Relaxed structures from a DFT study of F on C's site next to a vacancy of Si in SiC (P63mc)

They can include metastable forms and reference structures, such as a clean host or a free molecule. Learned potentials proposed many of the starting structures, and made any amorphous part.

A periodic cell (C199FSi199, charge +1, net moment 2 μB), relaxed in HSE06:
399
Lattice="15.3642 0 0 -7.6821 13.3058 0 0 0 20.1129" pbc="T T T"
Si 1.536 7.984 -0.002
C -0.001 0.001 1.905
C 3.081 0.002 1.878
C 6.147 0.001 1.885
C 9.216 0.002 1.881
C 12.281 0.004 1.875
C 1.541 2.667 1.879
C 4.61 2.662 1.883
C 7.681 2.662 1.884
C 10.752 2.663 1.881
C 13.82 2.668 1.875
C 0.001 5.323 1.883
C 3.073 5.323 1.886
C 6.145 5.323 1.885
C 9.217 5.323 1.884
C 12.288 5.324 1.881
C -4.609 7.982 1.885
C -1.536 7.983 1.885
C 1.536 7.984 1.886
C 4.609 7.983 1.886
C 7.682 7.983 1.883
C -3.071 10.644 1.885
C 0.001 10.645 1.885
C 3.072 10.644 1.883
C 6.143 10.638 1.879
C 9.221 10.637 1.878
Si -0.005 1.811 2.468
Si 3.078 1.778 2.505
Si 6.148 1.775 2.512
Si 9.217 1.775 2.514
Si 12.283 1.779 2.511
Si -1.54 4.445 2.511
Si 1.536 4.444 2.512
Si 4.61 4.437 2.512
Si 7.682 4.436 2.513
Si 10.754 4.436 2.514
Si -3.072 7.095 2.513
Si 0 7.097 2.515
Si 3.071 7.098 2.514
Si 6.144 7.095 2.512
Si 9.219 7.094 2.512
Si -4.602 9.751 2.51
Si -1.533 9.756 2.513
Si 1.536 9.757 2.515
Si 4.602 9.754 2.512
Si 7.681 9.751 2.505
Si -6.116 12.402 2.465
Si -3.064 12.416 2.51
Si 0.002 12.419 2.513
Si 3.062 12.418 2.511
Si 6.111 12.404 2.468
C -0.003 1.793 4.395
C 3.074 1.774 4.401
C 6.145 1.774 4.405
C 9.217 1.775 4.405
C 12.287 1.777 4.397
C -1.538 4.435 4.395
C 1.534 4.429 4.409
C 4.608 4.436 4.406
C 7.681 4.436 4.406
C 10.754 4.436 4.405
C -3.072 7.097 4.405
C 0.002 7.094 4.407
C 3.073 7.097 4.407
C 6.145 7.097 4.406
C 9.219 7.097 4.405
C -4.61 9.76 4.406
C -1.535 9.757 4.407
C 1.54 9.758 4.407
C 4.613 9.763 4.409
C 7.683 9.757 4.401
C -6.13 12.41 4.394
C -3.075 12.418 4.406
C 0 12.419 4.405
C 3.073 12.42 4.395
C 6.128 12.413 4.395
Si 15.357 0.004 4.576
Si 3.089 0.012 5.018
Si 6.151 0.001 5.026
Si 9.22 0.002 5.033
Si 1.547 2.662 5.02
Si 4.617 2.665 5.025
Si 7.684 2.662 5.029
Si 10.751 2.664 5.033
Si -0.007 5.319 5.034
Si 3.073 5.323 5.027
Si 6.147 5.322 5.027
Si 9.219 5.321 5.029
Si 12.291 5.32 5.033
Si -4.607 7.979 5.026
Si -1.535 7.981 5.029
Si 1.536 7.984 5.03
Si 4.609 7.984 5.027
Si 7.682 7.976 5.025
Si -3.068 10.642 5.027
Si 0.003 10.645 5.029
Si 6.151 10.635 5.02
Si 9.217 10.625 5.018
Si 3.073 10.653 5.034
Si 12.279 0.025 5.053
Si 13.8 2.66 5.052
C 9.207 0.006 6.916
C 1.515 2.628 6.908
C 4.606 2.66 6.913
C 7.677 2.664 6.914
C 10.746 2.667 6.914
C -1.545 2.78 6.875
C 0.007 5.32 6.918
C 3.068 5.318 6.913
C 6.143 5.324 6.913
C 9.214 5.326 6.914
C 12.281 5.33 6.916
C -4.608 7.988 6.912
C -1.534 7.981 6.914
C 1.538 7.983 6.914
C 4.611 7.99 6.913
C 7.682 7.987 6.913
C -6.138 10.649 6.911
C -3.069 10.643 6.914
C 0.004 10.644 6.914
C 3.079 10.64 6.918
C 6.163 10.68 6.908
C -4.609 13.297 6.911
C -1.539 13.303 6.912
C 4.503 13.255 6.876
F -7.421 13.156 7.051
Si 4.632 0.892 7.549
Si 7.683 0.89 7.545
Si 10.767 0.896 7.547
Si 9.218 3.549 7.544
Si 12.29 3.534 7.547
Si 3.079 3.552 7.55
Si 6.148 3.551 7.545
Si -1.539 6.201 7.543
Si 1.532 6.211 7.547
Si 4.61 6.209 7.546
Si 7.681 6.206 7.545
Si 10.753 6.208 7.545
Si 9.226 8.849 7.549
Si -3.066 8.865 7.546
Si 0.002 8.87 7.544
Si 3.07 8.874 7.547
Si 6.146 8.864 7.55
Si -1.528 11.529 7.546
Si 1.542 11.538 7.543
Si 1.679 0.95 7.618
Si -0.029 3.531 7.558
Si 7.699 11.376 7.618
Si -4.59 11.521 7.558
Si 4.61 11.567 7.557
C 1.542 0.883 9.438
C 4.61 0.886 9.436
C 7.679 0.889 9.435
C 10.747 0.891 9.436
C 3.07 3.546 9.435
C 6.143 3.549 9.435
C 0.001 3.551 9.44
C 9.215 3.55 9.435
C 12.285 3.553 9.436
C -1.537 6.209 9.435
C 1.536 6.21 9.437
C 4.608 6.21 9.435
C 7.68 6.212 9.435
C 10.752 6.211 9.435
C -3.072 8.869 9.436
C 0 8.87 9.435
C 3.072 8.87 9.437
C 6.146 8.874 9.435
C 9.22 8.871 9.436
C -4.605 11.529 9.441
C -1.535 11.532 9.436
C 1.537 11.533 9.435
C 4.607 11.53 9.44
C 7.689 11.53 9.438
C 13.825 0.889 9.577
Si 12.288 0.008 10.041
Si 13.82 2.66 10.041
Si 6.152 -0.001 10.061
Si 9.22 0.003 10.056
Si 15.348 0.009 10.057
Si 1.528 2.678 10.069
Si 4.611 2.663 10.062
Si 7.683 2.662 10.058
Si 10.755 2.661 10.056
Si -0.002 5.324 10.058
Si 3.071 5.326 10.059
Si 6.145 5.323 10.059
Si 9.218 5.322 10.058
Si 12.29 5.32 10.056
Si -4.605 7.979 10.061
Si -1.533 7.98 10.058
Si 1.536 7.984 10.058
Si 4.605 7.984 10.059
Si 7.681 7.981 10.062
Si -6.13 10.636 10.075
Si -3.062 10.639 10.063
Si 0.004 10.644 10.058
Si 3.071 10.646 10.058
Si 6.127 10.644 10.069
Si -4.594 13.297 10.075
C 3.075 -0.001 11.948
C 6.145 0 11.944
C 9.216 0 11.943
C -1.538 2.671 11.946
C 1.536 2.659 11.945
C 4.609 2.661 11.943
C 7.681 2.662 11.943
C 10.753 2.663 11.943
C -3.074 5.325 11.943
C 0 5.324 11.944
C 3.073 5.322 11.942
C 6.145 5.323 11.942
C 9.217 5.323 11.943
C -4.609 7.984 11.944
C -1.536 7.984 11.943
C 1.536 7.984 11.943
C 4.61 7.984 11.943
C 7.682 7.984 11.943
C -6.144 10.644 11.948
C -3.072 10.644 11.945
C 0 10.645 11.943
C 3.071 10.644 11.944
C 6.148 10.646 11.945
C -7.672 13.3 11.946
C 4.6 13.303 11.946
Si -0.007 1.776 12.569
Si 3.074 1.776 12.575
Si 6.147 1.775 12.573
Si 9.219 1.774 12.571
Si 12.291 1.774 12.567
Si -1.538 4.438 12.574
Si 1.534 4.438 12.573
Si 4.609 4.436 12.572
Si 7.682 4.435 12.572
Si 10.755 4.435 12.571
Si -3.072 7.095 12.572
Si 0 7.097 12.572
Si 3.072 7.097 12.572
Si 6.145 7.096 12.572
Si 9.219 7.095 12.573
Si -4.605 9.755 12.576
Si -1.533 9.756 12.573
Si 1.536 9.758 12.572
Si 4.606 9.759 12.573
Si 7.681 9.756 12.575
Si -6.143 12.418 12.58
Si -3.068 12.417 12.576
Si 0.002 12.419 12.572
Si 3.07 12.419 12.574
Si 6.14 12.424 12.569
C -0.001 1.774 14.462
C 3.073 1.774 14.464
C 6.145 1.774 14.463
C 9.217 1.774 14.463
C 12.29 1.775 14.462
C -1.537 4.438 14.466
C 1.536 4.435 14.463
C 4.609 4.436 14.463
C 7.682 4.436 14.463
C 10.754 4.436 14.463
C -3.073 7.098 14.463
C 0 7.097 14.464
C 3.073 7.097 14.463
C 6.145 7.097 14.463
C 9.218 7.097 14.463
C -4.609 9.758 14.465
C -1.536 9.758 14.464
C 1.536 9.757 14.464
C 4.609 9.758 14.463
C 7.682 9.758 14.464
C -6.144 12.418 14.468
C -3.073 12.419 14.465
C -0.001 12.419 14.463
C 3.07 12.418 14.466
C 6.146 12.42 14.462
Si -0.001 0.001 15.082
Si 3.074 0 15.086
Si 6.147 0 15.084
Si 9.217 0.001 15.084
Si 12.289 0.002 15.081
Si -1.539 2.662 15.081
Si 1.535 2.661 15.083
Si 4.61 2.662 15.083
Si 7.682 2.662 15.083
Si 10.754 2.662 15.081
Si -3.074 5.323 15.084
Si -0.001 5.324 15.084
Si 3.073 5.323 15.083
Si 6.146 5.322 15.083
Si 9.219 5.322 15.083
Si -4.609 7.983 15.084
Si -1.536 7.983 15.084
Si 1.536 7.984 15.084
Si 4.609 7.984 15.083
Si 7.682 7.983 15.083
Si -6.145 10.644 15.086
Si -3.071 10.644 15.085
Si 0 10.645 15.084
Si 3.071 10.645 15.084
Si 6.145 10.646 15.083
C 0 0 16.97
C 3.073 0.001 16.972
C 6.146 0 16.97
C 9.217 0 16.97
C 12.291 0.001 16.969
C -1.537 2.662 16.969
C 1.536 2.661 16.97
C 4.609 2.662 16.97
C 7.681 2.662 16.969
C 10.754 2.662 16.968
C -3.074 5.324 16.97
C 0 5.323 16.97
C 3.073 5.323 16.969
C 6.145 5.323 16.97
C 9.218 5.323 16.969
C -4.609 7.984 16.97
C -1.536 7.984 16.97
C 1.536 7.984 16.97
C 4.609 7.984 16.969
C 7.682 7.983 16.97
C -6.146 10.644 16.972
C -3.072 10.645 16.971
C 0 10.645 16.97
C 3.072 10.644 16.97
C 6.146 10.645 16.97
Si 1.536 0.888 17.595
Si 4.611 0.888 17.595
Si 7.682 0.888 17.597
Si 10.753 0.889 17.594
Si 13.827 0.888 17.594
Si 3.074 3.55 17.595
Si 6.146 3.549 17.597
Si 9.218 3.549 17.596
Si 12.289 3.55 17.594
Si -0.001 3.55 17.594
Si -1.537 6.21 17.597
Si 1.536 6.21 17.597
Si 4.609 6.21 17.597
Si 7.682 6.209 17.597
Si 10.754 6.209 17.597
Si -3.072 8.87 17.597
Si 0 8.871 17.598
Si 3.072 8.871 17.597
Si 6.145 8.869 17.595
Si 9.219 8.869 17.595
Si -4.608 11.531 17.595
Si -1.535 11.532 17.597
Si 1.536 11.532 17.597
Si 4.607 11.532 17.594
Si 7.681 11.532 17.595
C 1.536 0.887 19.493
C 4.611 0.889 19.489
C 7.681 0.888 19.489
C 10.752 0.889 19.487
C 13.827 0.888 19.491
C 0 3.55 19.488
C 3.074 3.55 19.489
C 6.146 3.549 19.49
C 9.217 3.549 19.489
C 12.288 3.55 19.487
C -1.537 6.21 19.49
C 1.537 6.21 19.49
C 4.609 6.21 19.491
C 7.681 6.209 19.49
C 10.754 6.21 19.489
C -3.073 8.87 19.491
C 0 8.871 19.491
C 3.072 8.87 19.49
C 6.145 8.869 19.488
C 9.218 8.868 19.489
C -4.608 11.531 19.489
C -1.536 11.532 19.491
C 1.536 11.532 19.49
C 4.608 11.532 19.488
C 7.682 11.532 19.493
Si -0.001 0.001 20.099
Si 3.079 0.001 20.098
Si 6.148 0 20.109
Si 9.216 0.001 20.108
Si 12.285 0.001 20.099
Si -1.541 2.667 20.099
Si 1.538 2.667 20.099
Si 4.611 2.663 20.107
Si 7.682 2.662 20.11
Si 10.752 2.663 20.108
Si -3.074 5.324 20.108
Si 0 5.325 20.108
Si 3.072 5.325 20.109
Si 6.145 5.323 20.11
Si 9.218 5.322 20.11
Si -4.608 7.982 20.109
Si -1.536 7.983 20.111
Si 4.607 7.983 20.109
Si 7.681 7.981 20.107
Si -6.143 10.64 20.098
Si -3.07 10.643 20.108
Si 0.001 10.644 20.111
Si 3.071 10.644 20.108
Si 6.142 10.641 20.099

A periodic cell (C199FSi199, net moment 1 μB), relaxed in HSE06:
399
Lattice="15.3642 0 0 -7.6821 13.3058 0 0 0 20.1129" pbc="T T T"
Si 9.217 5.323 -0.002
Si 7.681 7.984 -0.002
C 3.073 -0.001 1.883
C 6.145 0 1.885
C 9.216 -0.001 1.882
C 12.29 -0.001 1.882
C -1.538 2.661 1.88
C 1.537 2.661 1.883
C 4.61 2.662 1.885
C 7.68 2.661 1.884
C 10.753 2.661 1.882
C 0 5.324 1.883
C 3.075 5.324 1.885
C 6.146 5.323 1.886
C 9.217 5.323 1.885
C 12.289 5.323 1.881
C -4.611 7.984 1.884
C -1.537 7.985 1.884
C 1.537 7.984 1.886
C 4.609 7.984 1.886
C 7.682 7.984 1.886
C -6.146 10.644 1.884
C -3.074 10.645 1.885
C -0.001 10.644 1.885
C 3.072 10.644 1.884
C 6.145 10.644 1.885
C -7.683 13.304 1.881
Si -0.002 1.771 2.5
Si 3.075 1.772 2.504
Si 6.146 1.773 2.512
Si 9.216 1.772 2.51
Si 12.288 1.772 2.504
Si -1.54 4.436 2.499
Si 1.539 4.437 2.5
Si 4.611 4.436 2.512
Si 7.682 4.435 2.514
Si 10.752 4.435 2.51
Si -3.075 7.098 2.509
Si -0.001 7.1 2.504
Si 3.074 7.099 2.512
Si 6.146 7.097 2.514
Si 9.217 7.096 2.514
Si -4.611 9.758 2.513
Si -1.537 9.759 2.512
Si 1.536 9.759 2.513
Si 4.609 9.759 2.514
Si 7.681 9.758 2.514
Si -6.146 12.417 2.509
Si -3.073 12.418 2.512
Si -0.001 12.419 2.513
Si 3.07 12.418 2.51
Si 6.144 12.418 2.511
C -0.001 1.773 4.396
C 3.077 1.771 4.404
C 6.145 1.773 4.406
C 9.215 1.771 4.4
C 12.286 1.771 4.398
C -1.538 4.435 4.395
C 1.539 4.437 4.399
C 4.61 4.435 4.407
C 7.682 4.434 4.407
C 10.754 4.434 4.402
C -3.074 7.098 4.401
C 0 7.102 4.404
C 3.073 7.097 4.407
C 6.146 7.096 4.407
C 9.218 7.096 4.406
C -4.61 9.757 4.405
C -1.538 9.757 4.407
C 1.535 9.757 4.406
C 4.609 9.759 4.407
C 7.681 9.758 4.406
C -6.144 12.417 4.399
C -3.074 12.418 4.406
C -0.003 12.417 4.405
C 3.068 12.416 4.398
C 6.144 12.42 4.402
Si 1.543 2.655 4.982
Si 4.614 2.661 5.025
Si 7.683 2.659 5.027
Si 10.748 2.658 5.023
Si 13.816 2.654 4.992
Si -0.002 5.332 4.982
Si 3.079 5.326 5.022
Si 6.149 5.324 5.027
Si 9.219 5.322 5.029
Si 12.286 5.326 5.018
Si -1.543 7.986 5.025
Si 1.54 7.988 5.025
Si 4.612 7.987 5.028
Si 7.683 7.985 5.029
Si 10.752 7.983 5.027
Si -3.076 10.643 5.027
Si -0.001 10.645 5.027
Si 3.073 10.647 5.029
Si 6.145 10.648 5.032
Si 9.217 10.643 5.029
Si -4.611 13.298 5.025
Si -1.537 13.304 5.027
Si 1.535 13.303 5.028
Si 4.603 13.3 5.027
Si 7.683 13.299 5.023
C 0.007 0.001 6.894
C 3.07 0.002 6.914
C 12.28 0.001 6.893
C 1.541 2.662 6.913
C 4.606 2.66 6.914
C 7.681 2.658 6.912
C 10.751 2.653 6.897
C 13.819 2.651 6.918
C -3.071 5.323 6.899
C 0.003 5.326 6.913
C 3.076 5.323 6.916
C 6.147 5.322 6.914
C 9.221 5.319 6.915
C -4.609 7.981 6.913
C -1.535 7.977 6.915
C 1.535 7.98 6.914
C 4.61 7.985 6.914
C 7.682 7.983 6.915
C -3.074 10.643 6.914
C -0.002 10.641 6.914
C 3.071 10.644 6.913
C 9.217 10.644 6.913
C 6.145 10.65 6.916
C -1.539 13.304 6.914
C 1.532 13.303 6.911
Si -0.014 3.538 7.222
Si 1.523 0.87 7.533
Si 4.609 0.883 7.543
Si 7.683 0.884 7.545
Si 10.757 0.883 7.544
Si 6.151 3.548 7.542
Si 9.223 3.542 7.548
Si 12.273 3.548 7.542
Si 3.086 3.556 7.537
Si -1.554 6.206 7.534
Si 1.551 6.216 7.538
Si 4.619 6.215 7.544
Si 7.687 6.21 7.545
Si 10.756 6.206 7.548
Si -3.077 8.868 7.542
Si -0.001 8.872 7.543
Si 3.076 8.875 7.544
Si 6.149 8.878 7.546
Si 9.219 8.871 7.545
Si -4.614 11.528 7.542
Si -1.538 11.53 7.543
Si 1.537 11.531 7.545
Si 13.822 0.845 7.59
Si 4.608 11.542 7.557
Si 7.68 11.538 7.556
C 13.816 0.745 9.362
C 1.516 0.909 9.425
C 4.606 0.886 9.435
C 7.677 0.882 9.435
C 10.747 0.876 9.43
C 6.142 3.549 9.433
C 9.205 3.54 9.437
C 3.071 3.553 9.434
C 12.129 3.632 9.365
C -1.521 6.177 9.43
C 1.541 6.203 9.435
C 4.612 6.209 9.435
C 7.686 6.208 9.436
C 10.762 6.215 9.439
C -3.071 8.863 9.434
C -0.001 8.866 9.436
C 3.07 8.86 9.434
C 6.148 8.871 9.436
C 9.224 8.865 9.435
C -4.612 11.532 9.434
C -1.539 11.528 9.435
C 1.53 11.525 9.435
C 4.586 11.512 9.441
C 7.703 11.522 9.442
F 0.235 3.709 9.492
Si 12.323 0.021 10.041
Si 15.298 0.021 10.051
Si 1.687 2.577 10.137
Si 10.759 2.637 10.068
Si 4.631 2.653 10.064
Si 7.682 2.655 10.06
Si 3.09 5.331 10.073
Si 6.154 5.323 10.06
Si 9.225 5.313 10.058
Si 12.291 5.301 10.085
Si 0.012 5.476 10.138
Si -1.537 7.991 10.065
Si 1.542 8.003 10.065
Si 4.615 7.989 10.059
Si 7.684 7.984 10.057
Si 10.753 7.981 10.063
Si -3.073 10.644 10.059
Si -0.001 10.647 10.059
Si 3.071 10.642 10.06
Si 9.215 10.639 10.061
Si 6.143 10.658 10.053
Si -4.608 13.299 10.062
Si -1.534 13.302 10.059
Si 1.54 13.303 10.056
C -0.002 0.006 11.94
C 3.069 0.002 11.942
C 6.143 -0.001 11.943
C 9.217 -0.001 11.942
C 12.291 0.005 11.938
C 1.53 2.672 11.946
C 4.609 2.661 11.945
C 7.681 2.659 11.944
C 10.754 2.659 11.946
C 3.078 5.326 11.947
C 6.148 5.323 11.943
C 9.221 5.322 11.943
C -4.608 7.986 11.946
C -1.536 7.981 11.945
C 1.537 7.985 11.946
C 4.611 7.986 11.943
C 7.684 7.985 11.943
C -6.144 10.646 11.945
C -3.075 10.644 11.943
C -0.002 10.643 11.943
C 3.07 10.645 11.945
C 6.146 10.648 11.942
C -3.07 5.328 11.955
C 0.006 5.317 11.951
C -1.535 2.683 12.057
Si 12.336 1.799 12.547
Si -0.063 1.793 12.554
Si 3.08 1.767 12.585
Si 6.151 1.772 12.575
Si 9.228 1.774 12.572
Si -1.55 4.386 12.572
Si 1.545 4.442 12.586
Si 4.617 4.437 12.577
Si 7.688 4.434 12.572
Si 10.76 4.427 12.572
Si -3.077 7.091 12.579
Si 0 7.109 12.588
Si 3.079 7.104 12.577
Si 6.149 7.1 12.572
Si 9.219 7.095 12.572
Si -4.613 9.759 12.575
Si -1.538 9.76 12.574
Si 1.539 9.766 12.576
Si 4.612 9.766 12.57
Si 7.679 9.763 12.57
Si -6.163 12.425 12.568
Si -3.074 12.418 12.573
Si 0.003 12.421 12.572
Si 3.085 12.43 12.565
Si 6.14 12.433 12.564
C 0.019 1.766 14.47
C 3.074 1.776 14.466
C 6.145 1.775 14.465
C 9.215 1.774 14.464
C 12.275 1.767 14.47
C 1.535 4.437 14.467
C 4.61 4.437 14.465
C 7.683 4.436 14.463
C 10.758 4.436 14.466
C -1.535 4.466 14.481
C -3.075 7.103 14.468
C 0.002 7.101 14.469
C 3.074 7.098 14.465
C 6.146 7.097 14.463
C 9.218 7.097 14.464
C -4.61 9.759 14.466
C -1.537 9.759 14.464
C 1.536 9.759 14.466
C 4.609 9.759 14.463
C 7.681 9.759 14.463
C -6.145 12.418 14.462
C -3.074 12.42 14.463
C -0.001 12.419 14.463
C 3.071 12.418 14.462
C 6.145 12.422 14.463
Si -1.538 2.664 15.046
Si 0.001 0.006 15.082
Si 6.146 0 15.084
Si 9.221 0.001 15.082
Si 12.288 0.008 15.081
Si 1.529 2.655 15.088
Si 4.611 2.662 15.086
Si 7.685 2.661 15.084
Si 10.76 2.655 15.083
Si -3.069 5.326 15.089
Si -0.008 5.325 15.093
Si 3.072 5.323 15.087
Si 6.149 5.324 15.085
Si 9.223 5.321 15.083
Si -4.611 7.986 15.085
Si -1.54 7.985 15.087
Si 1.538 7.988 15.088
Si 4.612 7.988 15.084
Si 7.683 7.986 15.083
Si -6.147 10.647 15.082
Si -3.075 10.645 15.085
Si 0 10.647 15.085
Si 3.074 10.65 15.082
Si 6.146 10.652 15.081
Si -4.613 13.303 15.084
C 3.072 0.001 16.97
C 6.145 0.001 16.97
C 9.218 0 16.97
C -1.536 2.663 16.959
C 1.539 2.664 16.975
C 4.609 2.662 16.971
C 7.681 2.662 16.971
C 10.752 2.663 16.973
C 0.004 5.326 16.978
C 3.074 5.324 16.972
C 6.146 5.323 16.971
C 9.217 5.324 16.971
C 12.287 5.326 16.977
C -4.611 7.985 16.972
C -1.536 7.985 16.972
C 1.537 7.985 16.973
C 4.61 7.985 16.971
C 7.682 7.984 16.97
C -6.147 10.646 16.97
C -3.073 10.646 16.971
C -0.001 10.645 16.971
C 3.073 10.645 16.97
C 6.145 10.645 16.97
C -7.683 13.304 16.973
C 4.609 13.304 16.973
Si 1.533 0.888 17.596
Si 4.609 0.888 17.597
Si 7.683 0.888 17.597
Si 10.756 0.889 17.595
Si 13.826 0.891 17.59
Si -0.005 3.547 17.593
Si 3.072 3.549 17.599
Si 6.147 3.549 17.598
Si 9.219 3.549 17.598
Si 12.293 3.547 17.591
Si -1.538 6.209 17.598
Si 1.537 6.211 17.601
Si 4.611 6.211 17.598
Si 7.683 6.211 17.598
Si 10.753 6.21 17.6
Si -3.074 8.871 17.598
Si 0 8.872 17.599
Si 3.074 8.873 17.598
Si 6.146 8.873 17.597
Si 9.218 8.872 17.598
Si -4.611 11.532 17.597
Si -1.537 11.533 17.598
Si 1.537 11.533 17.597
Si 4.61 11.534 17.597
Si 7.68 11.533 17.597
C 1.536 0.887 19.49
C 4.609 0.888 19.49
C 7.681 0.888 19.49
C 10.754 0.887 19.49
C 13.827 0.888 19.487
C 0 3.549 19.489
C 3.074 3.55 19.492
C 6.145 3.549 19.491
C 9.217 3.55 19.492
C 12.291 3.549 19.488
C -1.537 6.211 19.491
C 1.538 6.211 19.493
C 4.61 6.211 19.491
C 7.681 6.21 19.491
C 10.752 6.211 19.492
C -3.074 8.871 19.491
C 0 8.871 19.491
C 3.073 8.871 19.491
C 6.145 8.871 19.491
C 9.217 8.871 19.491
C -4.61 11.532 19.49
C -1.537 11.532 19.491
C 1.536 11.532 19.49
C 4.609 11.531 19.491
C 7.681 11.531 19.491
Si 3.072 0 20.108
Si 6.146 0.001 20.11
Si 9.218 0 20.109
Si 12.291 0 20.107
Si 15.362 0 20.106
Si 1.536 2.662 20.105
Si 4.61 2.662 20.109
Si 7.682 2.662 20.11
Si 10.754 2.661 20.107
Si 13.826 2.661 20.103
Si 0 5.323 20.105
Si 3.075 5.324 20.109
Si 6.146 5.323 20.111
Si 12.289 5.322 20.106
Si -1.537 7.984 20.109
Si 1.537 7.985 20.11
Si 4.61 7.985 20.111
Si 10.753 7.984 20.11
Si -3.074 10.645 20.11
Si 0 10.646 20.11
Si 3.073 10.645 20.11
Si 6.145 10.645 20.11
Si 9.217 10.645 20.11
